Relaxed structures from a DFT study of these cases:
- solid Pt(C9H5F5NO)2 (C9H5F5NO has SMILES [O-]C(=Cc1ccccn1)C(F)(F)C(F)(F)F); molecular crystal, 2 formula units per primitive cell, hypothetical packing copied from the Pd analogue
- gaseous Pt(C9H5F5NO)2 (C9H5F5NO has SMILES [O-]C(=Cc1ccccn1)C(F)(F)C(F)(F)F); 2 formula units per primitive cell, hypothetical packing copied from the Pd analogue

They can include metastable forms, forms that only their symmetry keeps from distorting, and reference structures, such as a clean host or a free molecule. Many lattices were held, and may come from another functional.

The crystal (Pt(C9H5F5NO)2), relaxed in rev-vdW-DF2 with the lattice free:
{"group": "P2_1/c", "cell": {"a": 11.324, "b": 6.014, "c": 13.785, "beta": 94.39}, "sites": [["C", "4e", 0.0822, 0.6775, 0.3691], ["C", "4e", 0.16, 0.7005, 0.9505], ["C", "4e", 0.2907, 0.0901, 0.673], ["C", "4e", 0.2929, 0.7305, 0.9436], ["C", "4e", 0.3377, 0.24, 0.1203], ["C", "4e", 0.3577, 0.5635, 0.9067], ["C", "4e", 0.3599, 0.5981, 0.1955], ["C", "4e", 0.4745, 0.603, 0.1675], ["C", "4e", 0.4796, 0.5754, 0.8849], ["F", "4e", 0.0343, 0.2013, 0.1173], ["F", "4e", 0.1017, 0.7343, 0.7806], ["F", "4e", 0.1074, 0.0422, 0.8671], ["F", "4e", 0.127, 0.7179, 0.538], ["F", "4e", 0.1277, 0.0195, 0.4447], ["H", "4e", 0.2005, 0.1049, 0.6946], ["H", "4e", 0.2854, 0.094, 0.0985], ["H", "4e", 0.3121, 0.0919, 0.3871], ["H", "4e", 0.3247, 0.7374, 0.2351], ["H", "4e", 0.4671, 0.2438, 0.3144], ["N", "4e", 0.4486, 0.2469, 0.0891], ["O", "4e", 0.3279, 0.572, 0.4735], ["Pt", "2b", 0.5, 0, 0]]}

A free molecule (18 C, 10 F, 10 H, 2 N, 2 O and 1 Pt atoms), relaxed in rev-vdW-DF2:
43
pbc="F F F"
H 0.968 4.61 3.666
H -1.052 -4.582 -3.597
H 2.645 2.719 3.395
H -2.839 -2.853 -3.076
H -1.118 4.526 2.301
H 1.14 -4.39 -2.419
H -2.468 3.595 0.746
H 2.552 -3.414 -0.929
H 2.101 0.869 1.849
H -2.288 -1.015 -1.518
F -4.374 2.914 -3.315
F -2.482 3.802 -2.633
F -2.523 1.738 -3.391
F 4.592 -2.938 3.088
F 2.817 -3.99 2.331
F 2.604 -2.04 3.328
F -4.265 3.111 -0.625
F -4.249 1.01 -1.346
F 4.39 -2.853 0.376
F 4.193 -0.87 1.359
O -1.647 0.769 -0.819
O 1.584 -0.804 0.908
C 0.781 3.778 2.986
C -0.865 -3.766 -2.898
C 1.705 2.738 2.843
C -1.851 -2.814 -2.619
C -0.375 3.731 2.235
C 0.35 -3.657 -2.253
C -1.832 2.731 0.562
C 1.86 -2.624 -0.644
C 1.415 1.702 1.977
C -1.558 -1.788 -1.741
C -0.634 2.662 1.343
C 0.607 -2.609 -1.338
C -2.226 1.865 -0.415
C 2.23 -1.81 0.387
N 0.272 1.632 1.245
N -0.355 -1.65 -1.125
C -3.209 2.656 -2.673
C 3.385 -2.768 2.496
C -3.485 2.153 -1.226
C 3.544 -2.064 1.118
Pt -0.039 -0.011 0.06

A free molecule (18 C, 10 F, 10 H, 2 N, 2 O and 1 Pt atoms), relaxed in rev-vdW-DF2:
43
pbc="F F F"
H 3.406 4.329 2.262
H -4.079 -4.011 -1.655
H 2.78 2.315 3.677
H -4.383 -1.556 -2.231
H 2.308 4.585 0.036
H -2.206 -4.633 -0.128
H 0.873 3.911 -1.6
H -0.418 -4.127 1.189
H 1.193 0.661 2.744
H -2.759 0.081 -1.332
F 0.532 1.788 -4.309
F -1.304 0.631 -3.95
F -1.352 2.382 -5.273
F 3.586 -3.44 3.258
F 3.228 -1.543 2.215
F 2.973 -3.448 1.146
F -0.698 4.059 -3.275
F -2.506 2.851 -2.818
F 1.216 -2.24 3.982
F 1.026 -4.215 2.979
O -1.108 1.263 -1.169
O 0.468 -0.96 1.746
C 2.694 3.584 1.904
C -3.402 -3.249 -1.265
C 2.356 2.475 2.686
C -3.572 -1.899 -1.589
C 2.094 3.723 0.67
C -2.363 -3.596 -0.427
C 0.527 3.029 -1.065
C -0.475 -3.054 1.018
C 1.462 1.55 2.18
C -2.678 -0.974 -1.084
C 1.164 2.77 0.192
C -1.479 -2.621 0.092
C -0.517 2.339 -1.61
C 0.348 -2.259 1.762
N 0.887 1.661 0.954
N -1.633 -1.307 -0.281
C -0.811 1.878 -4.137
C 2.804 -2.822 2.339
C -1.132 2.802 -2.926
C 1.309 -2.886 2.766
Pt -0.363 0.172 0.327
